Relaxed point defects in OsSbAs (Pmn21)

Each is one defect in a periodic cell, named by the atoms that it adds and removes. Nearby atoms may have rearranged, and its site needn't be the most stable one. Unless it was free, the lattice is the bulk crystal's, which may come from another functional.

One interstitial As atom (As17Os16Sb16, charge -1), loosely relaxed in r2SCAN+rVV10:
49
Lattice="6.2627 -5.6818 -6.4511 6.2627 5.6818 -6.4511 6.2627 -5.6818 6.4511" pbc="T T T"
Sb 12.424 -0.49 -10.531
As 9.371 -2.442 -8.711
As 12.396 -2.4 -8.715
Sb 10.931 0.434 -7.292
Sb 7.812 0.456 -7.298
Os 6.269 -1.55 -6.452
Os 12.481 -1.527 -6.436
Os 9.336 -1.586 -6.321
As 7.661 -3.447 -5.747
As 14.088 -3.245 -5.552
As 11.015 -3.264 -5.458
As 7.738 2.51 -5.534
Sb 9.45 0.331 -4.285
Sb 12.605 -6.164 -4.106
Sb 15.631 -6.135 -4.085
Sb 12.549 -0.464 -4.073
Sb 6.149 -0.438 -4.055
Sb 9.394 -6.04 -4.01
As 8.402 -1.943 -3.884
Os 7.559 -4.186 -3.261
Os 7.521 1.625 -3.261
Os 4.615 -4.16 -3.219
Os 11.247 -4.226 -3.196
Os 14.135 -4.131 -3.222
Os 4.597 1.576 -3.191
As 9.386 -8.257 -2.379
As 12.639 -8.054 -2.297
As 6.084 -2.456 -2.262
As 3.112 -2.445 -2.286
As 12.58 -2.432 -2.309
As 9.549 -2.878 -2.101
Sb 1.565 0.286 -0.992
Sb 7.787 -5.261 -0.864
Sb 7.809 0.446 -0.931
Sb 10.952 0.462 -0.874
Sb 10.989 -5.287 -0.84
Sb 4.679 0.468 -0.815
Os 9.374 -7.24 -0.033
Os 9.387 -1.575 -0.016
Os 3.138 -1.532 0.031
Os 6.278 -1.531 -0.026
Os 12.476 -1.524 -0.023
As 10.907 -8.911 0.927
As 4.77 -3.178 0.933
As 7.84 -3.232 0.923
As 10.938 -3.239 0.943
Sb 9.383 -6.143 2.348
Os 7.884 -4.147 3.216
Os 5.014 -4.088 3.265

One interstitial As atom (As17Os16Sb16, charge -3), loosely relaxed in r2SCAN+rVV10:
49
Lattice="6.2627 -5.6818 -6.4511 6.2627 5.6818 -6.4511 6.2627 -5.6818 6.4511" pbc="T T T"
Sb 12.454 -0.475 -10.559
As 9.315 -2.436 -8.687
As 12.454 -2.381 -8.714
Sb 10.962 0.264 -7.253
Sb 7.746 0.523 -7.26
Os 9.093 -1.543 -6.354
Os 12.754 -1.525 -6.448
As 7.662 -3.506 -5.829
As 10.966 -3.059 -5.554
As 7.757 2.68 -5.602
As 14.122 -3.278 -5.542
Sb 9.434 0.354 -4.348
Sb 9.444 -6.202 -4.069
Sb 12.558 -6.094 -4.093
Sb 12.58 -0.499 -4.089
Sb 15.606 -6.129 -4.042
As 8.29 -1.913 -3.973
Sb 6.123 -0.42 -4.046
Os 7.814 -4.208 -3.278
Os 7.536 1.629 -3.283
Os 4.654 -4.207 -3.198
Os 10.982 -4.161 -3.229
Os 14.091 -4.121 -3.193
Os 4.59 1.605 -3.159
As 9.411 -8.307 -2.369
As 12.611 -8.074 -2.296
As 3.171 -2.466 -2.264
As 12.496 -2.443 -2.29
As 6.121 -2.51 -2.222
As 9.512 -2.664 -2.066
Sb 1.572 0.089 -0.945
Sb 7.807 0.466 -0.94
Sb 10.929 0.491 -0.878
Sb 10.94 -5.27 -0.838
Sb 7.868 -5.247 -0.845
Sb 4.713 0.529 -0.789
Os 9.419 -7.263 -0.007
Os 12.467 -7.245 -0.002
Os 3.407 -1.548 0.019
Os 6.336 -1.535 -0.007
Os 9.335 -1.543 0.024
Os 12.23 -1.533 -0.024
As 4.867 -3.271 0.895
As 10.913 -8.938 0.95
As 7.851 -3.235 0.969
As 10.881 -3.25 0.976
Sb 9.402 -6.156 2.37
Os 7.887 -4.193 3.244
Os 5.028 -4.117 3.233

One interstitial As atom (As17Os16Sb16, charge +2, atomic moments summing to 0.8 μB), relaxed in r2SCAN+rVV10:
49
Lattice="6.2627 -5.6818 -6.4511 6.2627 5.6818 -6.4511 6.2627 -5.6818 6.4511" pbc="T T T"
Sb 12.525 -0.357 -10.512
Os 10.738 1.567 -9.731
As 9.378 -2.42 -8.768
As 12.526 -2.398 -8.784
Sb 10.914 0.445 -7.289
Sb 7.818 0.456 -7.332
Os 9.379 -1.533 -6.476
Os 12.524 -1.511 -6.492
As 8.043 -3.352 -5.712
As 11.01 -3.214 -5.546
As 14.041 -3.214 -5.547
As 7.84 2.5 -5.546
Sb 6.262 -0.054 -4.345
Sb 9.435 -6.139 -4.093
Sb 15.615 -6.14 -4.092
Sb 9.391 -0.448 -4.082
Sb 12.526 -0.434 -4.111
Sb 12.524 -6.117 -4.046
As 6.261 -2.562 -3.996
Os 8.049 -4.114 -3.28
Os 10.997 -4.108 -3.237
Os 14.054 -4.11 -3.238
Os 4.664 1.587 -3.231
Os 7.863 1.587 -3.232
As 12.526 -8.164 -2.324
As 9.41 -8.102 -2.318
As 3.072 -2.408 -2.313
As 9.451 -2.407 -2.313
As 12.525 -2.422 -2.313
As 6.261 -3.147 -1.704
Sb 10.968 -5.224 -0.88
Sb 1.579 0.361 -0.947
Sb 4.729 0.44 -0.872
Sb 7.796 0.44 -0.873
Sb 10.946 0.361 -0.947
Sb 7.872 -5.237 -0.84
Os 12.523 -7.3 -0.011
Os 9.406 -7.213 -0.027
Os 3.147 -1.529 -0.018
Os 9.377 -1.529 -0.018
Os 12.526 -1.511 -0.01
Os 6.262 -1.556 0.066
As 10.741 -9.034 0.739
As 10.948 -3.181 0.906
As 4.657 -3.215 0.969
As 7.868 -3.215 0.969
Sb 9.399 -6.13 2.368
Os 4.687 -4.14 3.213
Os 7.841 -4.14 3.213

One interstitial As atom (As17Os16Sb16, charge +4, atomic moments summing to 0.8 μB), loosely relaxed in r2SCAN+rVV10:
49
Lattice="6.2627 -5.6818 -6.4511 6.2627 5.6818 -6.4511 6.2627 -5.6818 6.4511" pbc="T T T"
Sb 12.525 -0.496 -10.544
As 9.372 -2.421 -8.773
As 12.526 -2.442 -8.741
Sb 10.947 0.436 -7.261
Sb 7.851 0.462 -7.346
Os 9.372 -1.547 -6.473
Os 12.525 -1.534 -6.472
As 7.97 -3.349 -5.737
As 7.867 2.49 -5.552
As 10.984 -3.228 -5.55
As 14.067 -3.227 -5.548
Sb 6.262 0.092 -4.468
Sb 9.411 -6.124 -4.098
Sb 15.638 -6.123 -4.1
Sb 9.376 -0.461 -4.078
Sb 12.526 -0.459 -4.097
Sb 12.525 -6.104 -4.019
As 6.263 -2.361 -3.987
Os 4.71 -4.115 -3.286
Os 7.814 -4.116 -3.285
Os 10.942 -4.114 -3.247
Os 14.107 -4.114 -3.245
Os 4.656 1.594 -3.224
Os 7.871 1.593 -3.223
As 12.526 -8.171 -2.327
As 9.418 -8.105 -2.32
As 3.125 -2.442 -2.315
As 9.398 -2.442 -2.316
As 12.524 -2.45 -2.324
As 6.26 -3.037 -1.656
Sb 1.577 0.336 -0.954
Sb 10.947 0.336 -0.953
Sb 10.935 -5.218 -0.895
Sb 4.726 0.446 -0.872
Sb 7.799 0.447 -0.869
Sb 7.839 -5.246 -0.811
Os 12.523 -7.281 -0.03
Os 9.413 -7.226 -0.022
Os 3.164 -1.539 -0.017
Os 9.359 -1.539 -0.018
Os 12.525 -1.55 -0.013
Os 6.262 -1.528 0.107
As 10.817 -9.03 0.714
As 10.921 -3.191 0.899
As 4.666 -3.212 0.992
As 7.86 -3.213 0.991
Sb 9.414 -6.142 2.375
Os 4.687 -4.153 3.218
Os 7.841 -4.153 3.217

One interstitial As atom (As17Os16Sb16, charge -4, atomic moments summing to 0.9 μB), relaxed in r2SCAN+rVV10:
49
Lattice="6.2627 -5.6818 -6.4511 6.2627 5.6818 -6.4511 6.2627 -5.6818 6.4511" pbc="T T T"
Sb 12.422 -0.498 -10.56
Os 10.895 1.469 -9.648
As 9.323 -2.44 -8.678
As 12.451 -2.381 -8.706
Sb 7.759 0.517 -7.258
Sb 10.953 0.265 -7.249
Os 12.754 -1.524 -6.442
Os 9.098 -1.554 -6.331
As 7.623 -3.505 -5.799
As 7.762 2.69 -5.606
As 14.132 -3.275 -5.54
As 10.991 -3.072 -5.537
Sb 9.431 0.352 -4.347
Sb 9.432 -6.108 -4.065
Sb 12.58 -6.121 -4.098
Sb 15.602 -6.14 -4.058
Sb 12.585 -0.486 -4.087
Sb 6.137 -0.421 -4.043
As 8.314 -1.93 -3.942
Os 7.643 -4.202 -3.278
Os 7.537 1.64 -3.283
Os 11.133 -4.177 -3.228
Os 14.122 -4.124 -3.191
Os 4.593 1.604 -3.16
As 9.413 -8.273 -2.388
As 12.62 -8.077 -2.289
As 3.169 -2.462 -2.263
As 12.526 -2.428 -2.295
As 6.097 -2.5 -2.232
As 9.517 -2.776 -2.091
Sb 7.849 -5.238 -0.854
Sb 1.565 0.104 -0.93
Sb 7.812 0.457 -0.949
Sb 10.917 0.481 -0.889
Sb 10.965 -5.271 -0.849
Sb 4.718 0.535 -0.785
Os 9.419 -7.248 -0.018
Os 12.471 -7.245 -0.001
Os 9.331 -1.566 0.006
Os 3.405 -1.529 0.02
Os 6.328 -1.534 -0.015
Os 12.223 -1.535 -0.03
As 10.9 -8.934 0.948
As 4.851 -3.255 0.9
As 10.882 -3.259 0.966
As 7.843 -3.239 0.963
Sb 9.409 -6.147 2.368
Os 7.892 -4.188 3.249
Os 5.027 -4.107 3.233

Os in place of one Sb atom (As16Os17Sb15, charge +1), loosely relaxed in r2SCAN+rVV10:
48
Lattice="6.2627 -5.6818 -6.4511 6.2627 5.6818 -6.4511 6.2627 -5.6818 6.4511" pbc="T T T"
Sb 12.525 -0.452 -10.531
As 9.408 -2.468 -8.758
As 12.528 -2.438 -8.781
Sb 7.859 0.471 -7.309
Sb 10.963 0.451 -7.306
Os 9.373 -1.559 -6.462
Os 12.523 -1.547 -6.463
Os 6.259 -1.365 -6.152
As 7.842 -3.249 -5.526
As 10.961 -3.23 -5.535
As 14.087 -3.23 -5.535
As 7.83 2.47 -5.547
Sb 12.525 -6.159 -4.078
Sb 9.387 -6.146 -4.086
Sb 15.665 -6.147 -4.084
Sb 9.282 -0.524 -4.081
Sb 12.529 -0.45 -4.083
Os 6.264 -0.433 -3.995
Os 4.727 1.514 -3.274
Os 7.805 1.513 -3.272
Os 4.682 -4.152 -3.234
Os 7.845 -4.153 -3.235
Os 10.96 -4.162 -3.235
Os 14.091 -4.163 -3.236
As 6.262 -2.353 -2.468
As 9.387 -8.15 -2.309
As 12.53 -8.175 -2.32
As 3.137 -2.482 -2.297
As 9.388 -2.481 -2.296
As 12.525 -2.459 -2.325
Sb 7.822 -5.23 -0.854
Sb 10.926 -5.211 -0.858
Sb 1.558 0.445 -0.875
Sb 10.965 0.445 -0.877
Sb 4.694 0.456 -0.856
Sb 7.83 0.457 -0.855
Os 9.411 -7.241 -0.011
Os 3.128 -1.538 -0.015
Os 6.261 -1.531 -0.031
Os 9.394 -1.538 -0.014
Os 12.524 -1.544 -0.017
As 10.943 -8.931 0.925
As 4.697 -3.228 0.906
As 7.828 -3.228 0.908
As 10.958 -3.212 0.904
Sb 9.513 -6.206 2.37
Os 4.675 -4.152 3.205
Os 7.858 -4.153 3.207

Os in place of one Sb atom (As16Os17Sb15, charge +3), loosely relaxed in r2SCAN+rVV10:
48
Lattice="6.2627 -5.6818 -6.4511 6.2627 5.6818 -6.4511 6.2627 -5.6818 6.4511" pbc="T T T"
Sb 12.516 -0.429 -10.554
As 9.408 -2.472 -8.753
As 12.511 -2.423 -8.77
Sb 7.837 0.456 -7.308
Sb 10.95 0.458 -7.3
Os 9.387 -1.56 -6.45
Os 12.509 -1.547 -6.481
Os 6.244 -1.388 -6.185
As 7.807 2.483 -5.559
As 7.835 -3.239 -5.518
As 10.956 -3.24 -5.547
As 14.064 -3.241 -5.549
Sb 12.515 -6.17 -4.055
Sb 9.371 -6.138 -4.085
Sb 15.659 -6.143 -4.079
Sb 9.35 -0.503 -4.07
Sb 12.514 -0.433 -4.084
Os 6.244 -0.504 -3.973
Os 4.824 1.428 -3.322
Os 7.673 1.418 -3.325
Os 10.951 -4.159 -3.239
Os 14.081 -4.16 -3.238
Os 4.686 -4.142 -3.227
Os 7.819 -4.138 -3.228
As 6.25 -2.421 -2.371
As 9.355 -8.151 -2.307
As 12.516 -8.164 -2.284
As 3.116 -2.491 -2.286
As 9.389 -2.487 -2.284
As 12.516 -2.452 -2.329
Sb 10.92 -5.226 -0.859
Sb 1.554 0.463 -0.861
Sb 10.95 0.464 -0.863
Sb 7.81 -5.223 -0.85
Sb 4.689 0.432 -0.842
Sb 7.814 0.431 -0.843
Os 9.368 -7.243 -0.002
Os 6.252 -1.553 0
Os 3.118 -1.541 -0.007
Os 9.386 -1.539 -0.004
Os 12.514 -1.527 -0.027
As 10.922 -8.922 0.934
As 4.683 -3.233 0.919
As 7.823 -3.234 0.921
As 10.962 -3.199 0.892
Sb 9.422 -6.186 2.379
Os 4.651 -4.13 3.222
Os 7.852 -4.134 3.223

Os in place of one Sb atom (As16Os17Sb15, charge -1), loosely relaxed in r2SCAN+rVV10:
48
Lattice="6.2627 -5.6818 -6.4511 6.2627 5.6818 -6.4511 6.2627 -5.6818 6.4511" pbc="T T T"
Sb 12.514 -0.439 -10.538
As 9.397 -2.51 -8.753
As 12.515 -2.382 -8.764
Sb 10.942 0.443 -7.293
Sb 7.837 0.462 -7.303
Os 9.355 -1.558 -6.445
Os 12.517 -1.528 -6.443
Os 6.25 -1.456 -6.273
As 7.834 -3.265 -5.52
As 10.949 -3.216 -5.522
As 14.082 -3.218 -5.525
As 7.795 2.468 -5.543
Sb 9.379 -6.169 -4.066
Sb 15.648 -6.172 -4.061
Sb 12.513 -6.148 -4.074
Sb 9.142 -0.493 -4.054
Sb 12.516 -0.455 -4.075
Os 6.235 -0.612 -4.048
Os 4.819 1.571 -3.252
Os 7.688 1.562 -3.253
Os 4.649 -4.179 -3.223
Os 7.853 -4.176 -3.225
Os 10.942 -4.155 -3.231
Os 14.085 -4.158 -3.232
As 6.249 -2.375 -2.43
As 9.363 -8.189 -2.305
As 12.511 -8.162 -2.322
As 3.133 -2.477 -2.296
As 9.367 -2.475 -2.295
As 12.513 -2.457 -2.329
Sb 10.93 -5.218 -0.852
Sb 1.552 0.443 -0.881
Sb 10.946 0.442 -0.881
Sb 4.696 0.464 -0.857
Sb 7.806 0.461 -0.859
Sb 7.826 -5.237 -0.842
Os 9.412 -7.241 0
Os 3.12 -1.538 -0.01
Os 6.249 -1.54 -0.017
Os 9.379 -1.539 -0.007
Os 12.513 -1.528 -0.027
As 10.93 -8.949 0.932
As 4.686 -3.232 0.916
As 7.813 -3.233 0.917
As 10.972 -3.214 0.908
Sb 9.634 -6.178 2.396
Os 4.694 -4.149 3.212
Os 7.794 -4.145 3.214

Os in place of one Sb atom (As16Os17Sb15, charge -3), loosely relaxed in r2SCAN+rVV10:
48
Lattice="6.2627 -5.6818 -6.4511 6.2627 5.6818 -6.4511 6.2627 -5.6818 6.4511" pbc="T T T"
Sb 12.512 -0.431 -10.54
As 9.387 -2.497 -8.78
As 12.513 -2.369 -8.754
Sb 7.82 0.443 -7.288
Sb 10.935 0.44 -7.291
Os 9.367 -1.562 -6.467
Os 6.251 -1.548 -6.435
Os 12.513 -1.526 -6.437
As 7.821 -3.245 -5.534
As 10.944 -3.213 -5.516
As 14.085 -3.211 -5.514
As 7.785 2.464 -5.523
Sb 9.387 -6.164 -4.067
Sb 15.64 -6.163 -4.073
Sb 12.515 -6.148 -4.062
Sb 9.029 -0.52 -4.084
Sb 12.513 -0.457 -4.07
Os 6.25 -0.599 -3.941
Os 4.64 -4.18 -3.225
Os 7.859 -4.181 -3.228
Os 10.938 -4.155 -3.225
Os 14.09 -4.154 -3.223
Os 4.803 1.615 -3.22
Os 7.698 1.613 -3.217
As 6.249 -2.374 -2.4
As 9.376 -8.182 -2.327
As 12.512 -8.173 -2.304
As 3.13 -2.468 -2.301
As 9.37 -2.471 -2.305
As 12.512 -2.454 -2.324
Sb 1.56 0.444 -0.887
Sb 10.941 0.444 -0.883
Sb 4.695 0.468 -0.852
Sb 7.83 -5.242 -0.842
Sb 10.947 -5.24 -0.841
Sb 7.807 0.468 -0.848
Os 9.398 -7.242 -0.015
Os 3.122 -1.539 -0.012
Os 6.249 -1.542 -0.004
Os 9.38 -1.542 -0.016
Os 12.513 -1.524 -0.026
As 10.944 -8.925 0.92
As 4.685 -3.237 0.922
As 7.818 -3.237 0.917
As 10.981 -3.22 0.924
Sb 9.73 -6.199 2.37
Os 4.709 -4.16 3.21
Os 7.792 -4.157 3.205

Os in place of one Sb atom (As16Os17Sb15, charge +2, atomic moments summing to 0.9 μB), relaxed in r2SCAN+rVV10:
48
Lattice="6.2627 -5.6818 -6.4511 6.2627 5.6818 -6.4511 6.2627 -5.6818 6.4511" pbc="T T T"
Sb 12.512 -0.445 -10.537
As 9.405 -2.472 -8.76
As 12.512 -2.433 -8.769
Sb 7.846 0.461 -7.31
Sb 10.954 0.454 -7.298
Os 9.38 -1.563 -6.457
Os 12.514 -1.548 -6.47
Os 6.25 -1.379 -6.164
As 7.812 2.471 -5.554
As 7.836 -3.247 -5.518
As 10.957 -3.237 -5.538
As 14.073 -3.238 -5.539
Sb 12.513 -6.167 -4.058
Sb 9.372 -6.144 -4.083
Sb 15.653 -6.144 -4.083
Sb 9.312 -0.517 -4.075
Sb 12.514 -0.444 -4.081
Os 6.248 -0.468 -3.985
Os 4.767 1.463 -3.294
Os 7.732 1.461 -3.294
Os 10.947 -4.161 -3.236
Os 14.078 -4.161 -3.235
Os 4.677 -4.149 -3.227
Os 7.823 -4.149 -3.228
As 6.249 -2.387 -2.413
As 9.359 -8.155 -2.31
As 12.515 -8.174 -2.298
As 3.12 -2.488 -2.288
As 9.379 -2.488 -2.288
As 12.512 -2.457 -2.322
Sb 10.919 -5.221 -0.86
Sb 1.55 0.453 -0.868
Sb 10.951 0.453 -0.867
Sb 7.813 -5.228 -0.847
Sb 4.684 0.443 -0.846
Sb 7.817 0.442 -0.846
Os 9.386 -7.246 -0.007
Os 3.116 -1.539 -0.009
Os 6.25 -1.539 -0.007
Os 9.384 -1.54 -0.009
Os 12.512 -1.537 -0.018
As 10.93 -8.929 0.933
As 4.683 -3.229 0.915
As 7.819 -3.23 0.914
As 10.953 -3.212 0.897
Sb 9.454 -6.199 2.375
Os 4.653 -4.144 3.215
Os 7.849 -4.144 3.214

Os in place of one Sb atom (As16Os17Sb15, charge -2, atomic moments summing to 1 μB), loosely relaxed in r2SCAN+rVV10:
48
Lattice="6.2627 -5.6818 -6.4511 6.2627 5.6818 -6.4511 6.2627 -5.6818 6.4511" pbc="T T T"
Sb 12.513 -0.436 -10.539
As 9.395 -2.502 -8.766
As 12.514 -2.382 -8.766
Sb 10.939 0.44 -7.292
Sb 7.827 0.455 -7.291
Os 9.361 -1.56 -6.455
Os 6.248 -1.505 -6.36
Os 12.513 -1.532 -6.444
As 7.828 -3.255 -5.525
As 10.946 -3.216 -5.52
As 14.081 -3.217 -5.519
As 7.79 2.467 -5.531
Sb 9.384 -6.165 -4.064
Sb 15.644 -6.165 -4.065
Sb 12.514 -6.146 -4.072
Sb 9.09 -0.508 -4.064
Sb 12.515 -0.453 -4.08
Os 6.249 -0.613 -4.009
Os 4.645 -4.176 -3.223
Os 7.857 -4.177 -3.224
Os 10.941 -4.154 -3.227
Os 14.088 -4.155 -3.225
Os 4.798 1.592 -3.236
Os 7.707 1.592 -3.234
As 6.25 -2.376 -2.421
As 9.371 -8.184 -2.314
As 12.514 -8.165 -2.316
As 3.13 -2.472 -2.294
As 9.371 -2.472 -2.296
As 12.513 -2.452 -2.33
Sb 1.555 0.443 -0.881
Sb 10.944 0.443 -0.881
Sb 4.695 0.465 -0.855
Sb 7.805 0.464 -0.855
Sb 7.826 -5.241 -0.84
Sb 10.936 -5.228 -0.844
Os 9.401 -7.241 -0.003
Os 3.12 -1.538 -0.008
Os 6.249 -1.543 -0.014
Os 9.378 -1.54 -0.009
Os 12.512 -1.529 -0.028
As 10.935 -8.937 0.926
As 4.685 -3.235 0.918
As 7.815 -3.235 0.918
As 10.974 -3.217 0.919
Sb 9.675 -6.19 2.388
Os 4.704 -4.152 3.212
Os 7.798 -4.151 3.212

Os in place of one As atom (As15Os17Sb16, charge +1), loosely relaxed in r2SCAN+rVV10:
48
Lattice="6.2627 -5.6818 -6.4511 6.2627 5.6818 -6.4511 6.2627 -5.6818 6.4511" pbc="T T T"
Sb 12.525 -0.485 -10.51
As 12.525 -2.457 -8.754
As 9.386 -2.447 -8.746
Sb 7.823 0.446 -7.309
Sb 10.951 0.438 -7.285
Os 9.389 -1.55 -6.449
Os 12.523 -1.537 -6.448
As 7.832 -3.243 -5.544
As 10.964 -3.221 -5.521
As 14.085 -3.22 -5.522
As 7.829 2.451 -5.534
Sb 9.406 -6.139 -4.087
Sb 12.524 -6.115 -4.084
Sb 15.64 -6.141 -4.084
Sb 12.524 -0.451 -4.062
Sb 9.389 -0.439 -4.078
Sb 6.263 -0.456 -4.028
Os 4.675 -4.148 -3.211
Os 7.847 -4.144 -3.208
Os 10.951 -4.134 -3.228
Os 14.098 -4.134 -3.228
Os 4.668 1.559 -3.237
Os 7.857 1.559 -3.237
Os 6.258 -2.439 -2.403
As 9.399 -8.127 -2.297
As 12.525 -8.128 -2.311
As 12.524 -2.455 -2.3
As 3.148 -2.414 -2.299
As 9.377 -2.415 -2.296
Sb 10.964 -5.235 -0.857
Sb 1.562 0.444 -0.851
Sb 10.96 0.444 -0.851
Sb 4.692 0.458 -0.863
Sb 7.831 0.457 -0.863
Sb 7.833 -5.242 -0.833
Os 6.261 -1.66 -0.171
Os 9.396 -7.23 0.001
Os 12.524 -7.237 -0.002
Os 3.141 -1.541 -0.012
Os 9.38 -1.542 -0.011
Os 12.524 -1.545 -0.003
As 10.953 -8.925 0.907
As 4.663 -3.241 0.942
As 7.859 -3.242 0.942
As 10.957 -3.23 0.918
Sb 9.397 -6.121 2.373
Os 4.696 -4.132 3.226
Os 7.829 -4.134 3.226

Os in place of one As atom (As15Os17Sb16, charge +3), loosely relaxed in r2SCAN+rVV10:
48
Lattice="6.2627 -5.6818 -6.4511 6.2627 5.6818 -6.4511 6.2627 -5.6818 6.4511" pbc="T T T"
Sb 12.508 -0.488 -10.514
As 9.376 -2.452 -8.748
As 12.507 -2.467 -8.728
Sb 10.949 0.441 -7.271
Sb 7.817 0.464 -7.313
Os 9.376 -1.542 -6.458
Os 12.51 -1.541 -6.444
Os 6.249 4.142 -6.436
As 7.816 -3.218 -5.571
As 10.946 -3.216 -5.518
As 14.075 -3.217 -5.522
As 7.818 2.457 -5.531
Sb 9.368 -6.124 -4.074
Sb 12.508 -6.102 -4.082
Sb 15.645 -6.124 -4.073
Sb 12.506 -0.45 -4.06
Sb 6.244 -0.397 -4.105
Sb 9.378 -0.425 -4.09
Os 4.757 -4.06 -3.179
Os 7.729 -4.051 -3.178
Os 10.917 -4.133 -3.23
Os 14.098 -4.129 -3.231
Os 4.67 1.557 -3.235
Os 7.816 1.555 -3.234
Os 6.24 -2.369 -2.386
As 9.372 -8.134 -2.299
As 12.505 -8.115 -2.321
As 12.506 -2.457 -2.295
As 3.096 -2.404 -2.296
As 9.396 -2.404 -2.293
Sb 10.942 -5.218 -0.859
Sb 1.543 0.453 -0.852
Sb 4.681 0.467 -0.852
Sb 7.816 0.465 -0.852
Sb 7.811 -5.241 -0.819
Sb 10.953 0.454 -0.85
Os 6.249 -1.641 -0.124
Os 9.381 -7.224 -0.009
Os 12.51 -7.215 -0.031
Os 3.114 -1.524 -0.011
Os 9.382 -1.523 -0.011
As 10.942 -8.899 0.882
As 4.655 -3.227 0.946
As 7.843 -3.225 0.945
As 10.942 -3.224 0.92
Sb 9.372 -6.105 2.357
Os 4.678 -4.125 3.224
Os 7.808 -4.126 3.225

Os in place of one As atom (As15Os17Sb16, charge +5), loosely relaxed in r2SCAN+rVV10:
48
Lattice="6.2627 -5.6818 -6.4511 6.2627 5.6818 -6.4511 6.2627 -5.6818 6.4511" pbc="T T T"
Sb 12.51 -0.476 -10.522
As 9.386 -2.447 -8.758
As 12.51 -2.47 -8.746
Sb 10.936 0.419 -7.275
Sb 7.817 0.451 -7.311
Os 9.385 -1.561 -6.463
Os 12.514 -1.548 -6.463
As 7.817 -3.238 -5.578
As 10.951 -3.215 -5.514
As 14.077 -3.216 -5.514
As 7.808 2.458 -5.54
Sb 6.248 -0.352 -4.164
Sb 9.354 -6.109 -4.08
Sb 15.658 -6.111 -4.082
Sb 12.507 -0.451 -4.068
Sb 9.375 -0.434 -4.093
Sb 12.509 -6.114 -4.03
Os 10.918 -4.136 -3.243
Os 14.098 -4.135 -3.24
Os 4.775 -4.016 -3.163
Os 7.708 -3.998 -3.164
Os 7.819 1.549 -3.248
Os 4.675 1.551 -3.249
Os 6.234 -2.321 -2.37
As 9.365 -8.128 -2.305
As 12.507 -8.143 -2.312
As 12.506 -2.456 -2.303
As 3.077 -2.428 -2.266
As 9.417 -2.428 -2.266
Sb 10.944 -5.23 -0.863
Sb 1.533 0.45 -0.858
Sb 4.667 0.461 -0.857
Sb 7.822 0.458 -0.855
Sb 10.956 0.451 -0.852
Sb 7.825 -5.258 -0.826
Os 6.244 -1.659 -0.086
Os 9.377 -7.239 -0.01
Os 12.511 -7.235 -0.008
Os 3.104 -1.522 -0.013
Os 9.385 -1.526 -0.014
Os 12.508 -1.537 0.009
As 10.943 -8.919 0.877
As 10.946 -3.224 0.911
As 4.64 -3.186 0.979
As 7.85 -3.189 0.975
Sb 9.378 -6.114 2.361
Os 4.676 -4.12 3.213
Os 7.813 -4.121 3.213

Os in place of one As atom (As15Os17Sb16, charge -1, atomic moments summing to 1.9 μB), loosely relaxed in r2SCAN+rVV10:
48
Lattice="6.2627 -5.6818 -6.4511 6.2627 5.6818 -6.4511 6.2627 -5.6818 6.4511" pbc="T T T"
Sb 12.508 -0.33 -10.488
Os 10.747 1.541 -9.669
As 12.509 -2.399 -8.779
As 9.376 -2.436 -8.745
Sb 7.791 0.452 -7.303
Sb 10.919 0.472 -7.303
Os 9.376 -1.529 -6.451
Os 12.507 -1.499 -6.46
As 7.852 -3.23 -5.524
As 10.964 -3.206 -5.522
As 14.052 -3.205 -5.524
As 7.795 2.474 -5.523
Sb 9.419 -6.145 -4.09
Sb 12.509 -6.13 -4.097
Sb 15.599 -6.145 -4.082
Sb 9.381 -0.422 -4.074
Sb 12.51 -0.427 -4.063
Sb 6.248 -0.473 -4.029
Os 8.01 -4.142 -3.217
Os 10.983 -4.122 -3.223
Os 14.036 -4.121 -3.224
Os 4.67 1.566 -3.225
Os 7.825 1.568 -3.227
Os 6.247 -2.511 -2.461
As 9.38 -8.117 -2.297
As 12.51 -8.124 -2.306
As 3.088 -2.401 -2.308
As 9.404 -2.401 -2.302
As 12.509 -2.427 -2.289
Sb 4.691 0.445 -0.856
Sb 7.798 0.445 -0.859
Sb 7.831 -5.208 -0.849
Sb 10.963 -5.227 -0.848
Sb 1.554 0.467 -0.843
Sb 10.939 0.468 -0.846
Os 6.246 -1.65 -0.117
Os 9.375 -7.21 -0.002
Os 12.507 -7.248 0.012
Os 3.104 -1.535 -0.017
Os 9.385 -1.531 -0.012
Os 12.508 -1.501 0.008
As 10.9 -8.911 0.927
As 4.645 -3.232 0.928
As 7.846 -3.231 0.931
As 10.959 -3.206 0.931
Sb 9.376 -6.105 2.375
Os 4.676 -4.118 3.226
Os 7.82 -4.122 3.228

Os in place of one As atom (As15Os17Sb16, charge -3, atomic moments summing to 1.9 μB), loosely relaxed in r2SCAN+rVV10:
48
Lattice="6.2627 -5.6818 -6.4511 6.2627 5.6818 -6.4511 6.2627 -5.6818 6.4511" pbc="T T T"
Sb 12.503 -0.323 -10.48
Os 10.742 1.538 -9.63
As 12.509 -2.433 -8.784
As 9.406 -2.466 -8.743
Sb 7.801 0.421 -7.303
Sb 10.935 0.506 -7.26
Os 9.4 -1.55 -6.451
Os 12.517 -1.516 -6.463
Os 6.254 -1.584 -6.437
As 10.985 -3.274 -5.564
As 7.866 -3.235 -5.507
As 14.065 -3.221 -5.516
As 7.758 2.43 -5.524
Sb 9.397 -6.16 -4.094
Sb 12.55 -6.149 -4.128
Sb 15.633 -6.149 -4.075
Sb 9.409 -0.425 -4.08
Sb 12.517 -0.431 -4.071
Sb 6.266 -0.493 -4.024
Os 11.006 -4.161 -3.239
Os 8.028 -4.148 -3.205
Os 14.04 -4.139 -3.221
Os 4.675 1.523 -3.23
Os 7.839 1.547 -3.236
Os 6.306 -2.499 -2.45
As 9.389 -8.133 -2.309
As 12.531 -8.133 -2.321
As 3.062 -2.409 -2.262
As 9.439 -2.42 -2.295
As 12.503 -2.446 -2.284
Sb 10.974 -5.256 -0.852
Sb 7.854 -5.237 -0.852
Sb 4.704 0.256 -0.858
Sb 7.857 0.463 -0.86
Sb 10.954 0.474 -0.858
Sb 1.527 0.493 -0.842
Os 6.524 -1.664 -0.182
Os 9.394 -7.237 -0.001
Os 2.871 -1.517 0.005
Os 9.444 -1.538 -0.002
Os 12.477 -1.508 0.013
As 7.932 -3.279 0.936
As 10.979 -3.227 0.935
As 4.667 -3.07 0.855
As 10.917 -8.924 0.951
Sb 9.383 -6.138 2.385
Os 4.697 -4.104 3.201
Os 7.839 -4.135 3.221
